Relaxed structures: Ca3Au on amorphous ZrO2

The learned potential PET-MAD made the oxide and the electrode by melting and quenching. DFT then relaxed the atoms toward forces of 0.1 eV/Å.

A periodic stack of oxide and electrode (Au8Ca25O84Zr42), relaxed in r2SCAN:
159
Lattice="10.5 0 0 0 10.5 0 0 0 25.011" pbc="T T T"
Zr 2.279 5.705 0.007
Zr 3.378 8.695 0.12
O 4.001 3.446 0.161
O 0.623 1.189 0.356
O 6.106 1.915 0.652
Zr 2.142 2.539 0.722
O 4.254 6.652 0.737
O 8.519 0.629 0.809
O 6.553 4.797 0.775
O 7.97 6.988 1.042
O 6.544 9.087 1.06
O 2.011 7.425 1.385
O 2.027 4.391 1.75
O 9.435 9.015 1.716
Zr 5.419 0.2 1.814
Zr 5.211 3.715 1.788
Zr 8.537 5.149 1.816
O 3.541 1.422 1.874
O 8.67 2.865 1.954
Zr 10.068 0.65 2.101
O 3.916 9.214 2.206
O 10.306 5.859 2.561
O 1.055 2.069 2.666
Zr 0.407 7.871 2.674
O 1.111 9.934 2.758
Zr 3.821 7.116 2.87
Zr 7.605 8.259 2.853
O 5.797 7.322 2.952
O 4.535 5.075 3.104
O 5.803 2.318 3.195
O 7.276 4.533 3.371
O 6.704 10.113 3.379
Zr 2.564 0.695 3.552
Zr 1.182 3.96 3.599
Zr 8.011 2.672 3.922
O 9.267 0.944 4.03
O 1.985 7.62 3.968
O 2.881 2.741 4.244
O 9.406 8.207 4.183
O 9.814 3.638 4.363
Zr 6.25 5.953 4.497
O 4.295 0.384 4.692
Zr 4.74 2.65 5.115
O 4.192 6.801 5.087
O 1.587 5.003 5.266
O 6.733 8.052 5.291
O 1.571 0.389 5.45
Zr 6.471 10.225 5.389
O 6.842 1.749 5.469
O 5.629 4.32 5.75
Zr 2.175 6.88 5.774
Zr 10.071 0.6 5.952
O 8.042 5.71 5.992
Zr 8.688 7.615 6.038
Ca 10.139 4.648 6.43
O 8.349 9.919 6.424
O 0.211 7.113 6.551
Zr 3.207 0.009 6.786
O 3.978 1.966 6.843
O 9.804 2.244 6.859
O 2.779 8.446 6.986
O 5.302 9.897 7.042
Ca 5.014 7.68 7.137
Ca 6.939 4.401 7.607
Ca 0.846 8.239 8.528
Ca 7.187 10.117 8.651
Ca 3.659 2.695 8.866
Au 7.447 7.2 8.879
Ca 10.092 2.327 9.058
Au 1.795 0.436 9.236
Au 9.221 5.143 9.596
Au 5.753 1.688 10.75
Ca 5.067 5.955 10.655
Ca 3.961 9.769 10.801
Ca 1.368 5.188 10.866
Ca 8.635 7.503 11.603
Ca 7.87 3.508 11.788
Ca 0.294 0.497 12.109
Ca 3.531 2.591 12.666
Ca 6.476 0.331 13.433
Ca 1.825 7.857 13.472
Au 3.071 5.272 13.782
Au 9.096 1.756 14.217
Ca 5.553 6.936 14.179
Ca 0.311 4.314 14.377
Au 1.437 1.536 14.846
Ca 8.841 9.375 15.579
Ca 7.358 3.574 15.742
Au 5.885 9.314 16.052
Ca 3.033 10.012 16.254
Ca 3.546 3.123 16.376
Ca 2.991 6.619 17.18
Ca 10.101 1.475 17.28
Ca 7.027 6.78 17.509
Zr 6.563 0.967 17.767
O 8.002 2.64 17.802
O 8.411 10.383 17.777
O 3.005 4.511 18.074
O 3.051 8.766 18.216
O 5.102 2.507 18.309
O 5 6.732 18.411
O 0.453 10.266 18.866
O 0.281 2.838 19.005
Zr 4.923 4.585 18.951
O 1.657 6.61 19.047
Zr 4.905 8.67 19.012
O 5.783 0.057 19.329
O 9.739 5.142 19.264
O 7.708 7.877 19.345
Zr 1.384 4.64 19.474
Zr 8.655 3.315 19.614
Zr 8.941 9.645 19.612
O 7.029 4.983 19.69
Zr 1.565 8.581 19.731
O 3.024 0.378 20.018
O 10.112 8.01 19.963
Zr 1.212 1.254 20.206
Zr 4.644 1.709 20.317
O 2.687 2.984 20.303
O 9.19 1.323 20.366
Zr 8.75 6.426 20.423
O 6.869 2.413 20.591
O 4.446 5.37 20.795
O 5.164 8.193 21.014
O 7.777 9.785 21.303
O 1.056 4.726 21.507
O 2.274 7.726 21.495
O 0.818 10.001 21.49
Zr 6.179 4.211 21.646
O 8.556 4.392 21.626
Zr 7.833 1.237 22.011
O 0.936 2.094 22.009
O 5.36 0.604 22.077
O 4.499 2.952 22.183
O 9.683 6.711 22.202
Zr 4.001 6.771 22.203
Zr 2.496 3.45 22.421
Zr 6.128 9.221 22.503
Zr 0.852 7.997 22.993
Zr 10.061 4.87 23.117
O 5.887 5.751 23.064
O 3.156 5.258 23.241
O 6.792 2.743 23.261
Zr 0.73 0.605 23.383
O 9.282 1.757 23.373
O 7.348 7.953 23.608
O 7.187 0.108 23.72
O 4.777 8.088 23.665
O 9.957 9.397 23.736
O 2.728 1.714 23.774
Zr 4.928 1.705 23.897
O 1.958 9.494 24.004
O 1.238 3.882 24.191
O 0.506 6.386 24.253
O 8.968 4.351 24.776
Zr 6.196 6.67 24.829
Zr 8.064 2.431 24.926
Zr 8.304 9.249 24.893
O 4.563 10.438 24.863

A periodic stack of oxide and electrode (Au8Ca25O84Zr42), relaxed in r2SCAN:
159
Lattice="10.5 0 0 0 10.5 0 0 0 25.627" pbc="T T T"
O 4.561 2.164 0.061
Zr 7.041 5.377 0.431
Zr 3.594 7.151 0.361
Zr 9.016 8.662 0.438
O 2.557 0.072 0.472
O 8.647 1.931 0.646
Zr 9.897 3.728 0.57
O 4.878 8.773 0.555
O 1.202 2.397 0.784
O 5.141 6.012 0.975
O 1.824 7.93 1.04
Zr 6.516 1.948 1.064
O 7.398 7.474 1.126
O 0.012 10.159 1.158
O 0.901 4.793 1.332
O 6.215 3.819 1.669
O 5.322 0.494 1.8
O 8.642 4.959 1.818
O 9.867 7.498 1.79
O 7.961 9.876 1.842
O 3.354 3.758 1.945
Zr 6.076 9.15 2.245
Zr 1.839 9.66 2.191
Zr 1.042 6.413 2.447
Zr 9.423 0.939 2.495
O 3.25 6.626 2.568
O 9.909 2.928 2.679
Zr 4.817 5.138 2.785
O 7.468 1.721 3.041
Zr 1.622 3.035 2.987
Zr 8.227 6.755 3.073
O 1.063 0.808 3.254
O 3.641 9.395 3.283
Zr 7.658 3.803 3.397
O 6.106 7.55 3.58
O 1.321 8.264 3.776
O 1.783 4.858 3.913
O 10.186 6.21 3.957
O 5.669 3.749 4.056
O 3.36 2.197 4.196
O 6.104 10.103 4.253
O 9.284 0.504 4.515
Zr 3.279 7.472 4.494
O 7.928 5.396 4.63
Zr 4.08 0.384 4.706
O 8.478 8.121 4.723
O 4.25 5.662 4.896
O 0.793 2.844 4.991
Zr 7.407 1.012 5.21
O 7.8 2.999 5.39
Zr 10.381 7.696 5.402
Zr 4.39 3.488 5.549
Zr 0.525 0.92 5.611
Zr 6.559 8.313 5.584
O 2.447 0.153 5.816
Zr 0.993 4.72 5.848
O 1.913 6.95 5.935
O 4.411 8.46 5.889
O 5.305 1.56 5.951
Zr 7.62 4.756 6.539
O 0.118 9.424 6.499
O 7.284 9.943 6.605
O 2.76 4.149 6.737
O 9.981 6.066 6.656
O 6.664 6.642 6.693
O 5.729 4.051 7.057
Ca 4.457 6.093 7.287
Ca 2.324 9.027 7.392
Au 9.717 2.701 7.719
Ca 9.007 10.009 8.067
Ca 5.925 1.807 8.204
Ca 2.114 3.146 8.791
Ca 9.975 5.896 8.955
Au 3.421 0.493 9.424
Au 2.335 6.816 9.559
Ca 4.658 8.403 10.463
Ca 9.145 2.346 10.649
Ca 6.049 4.827 10.683
Ca 1.172 9.46 10.955
Ca 7.946 8.171 11.763
Ca 4.311 1.486 12.024
Ca 2.414 5.572 12.244
Au 9.484 0.081 12.627
Au 5.508 6.413 12.981
Ca 8.494 4.928 13.948
Ca 4.004 8.682 14.116
Ca 0.937 1.795 14.172
Ca 10.292 8.314 14.436
Ca 7.109 0.281 14.582
Ca 4.855 4.005 14.809
Au 7.352 7.683 14.841
Au 3.867 1.056 15.057
Au 0.034 4.083 16.08
Ca 1.969 9.354 17.25
Ca 5.632 7.326 17.265
Ca 8.143 3.072 17.391
Ca 1.996 5.855 17.409
Ca 2.391 2.406 17.506
Ca 9.055 6.65 17.601
O 0.279 9.177 18.647
O 2.55 7.54 18.82
O 7.342 7.339 18.884
O 2.095 4.22 18.967
O 8.428 4.784 18.959
O 5.04 8.801 19.01
O 4.874 5.743 19.176
O 0.179 6.186 19.206
O 3.802 2.131 19.357
O 8.953 2.294 19.467
Zr 4.063 0.16 19.598
Zr 10.278 0.518 19.647
Zr 10.409 4.107 19.569
O 8.328 10.314 19.675
Zr 6.856 5.519 20.045
Zr 3.868 3.963 20.054
Zr 0.872 7.888 20.117
Zr 6.869 8.961 20.08
Zr 4.052 7.36 20.236
O 5.951 0.462 20.312
O 6.024 3.626 20.519
O 2.771 9.575 20.639
O 0.725 2.126 20.701
Zr 7.481 1.662 20.753
O 0.203 9.694 21.122
O 9.945 4.288 21.545
O 2.619 4.055 21.642
O 2.427 7.157 21.572
O 4.945 8.55 21.699
O 4.793 5.772 21.859
O 10.194 7.349 21.869
O 7.58 5.61 22.044
O 7.661 8.641 21.989
O 8.663 0.681 22.201
Zr 0.959 3.067 22.471
O 7.068 2.506 22.558
Zr 6.262 7.303 22.604
Zr 2.888 9.122 22.674
Zr 9.556 9.248 22.734
Zr 9.585 5.824 23.044
Zr 6.056 4.186 23.124
Zr 2.973 5.625 23.114
O 0.978 5.038 23.407
O 4.04 10.446 23.462
O 1.168 9.748 23.608
O 4.195 3.979 23.74
O 3.524 7.559 23.924
O 2.082 2.138 23.976
Zr 8.13 1.581 24.063
O 10.065 2.461 24.134
O 6.271 5.981 24.206
O 9.123 7.714 24.21
O 9.325 10.33 24.565
O 6.944 3.419 24.879
O 9.014 5.08 24.895
O 6.59 0.604 24.996
Zr 0.82 0.765 24.997
O 2.856 5.423 25.199
Zr 4.51 0.162 25.35
Zr 3.011 3.373 25.55
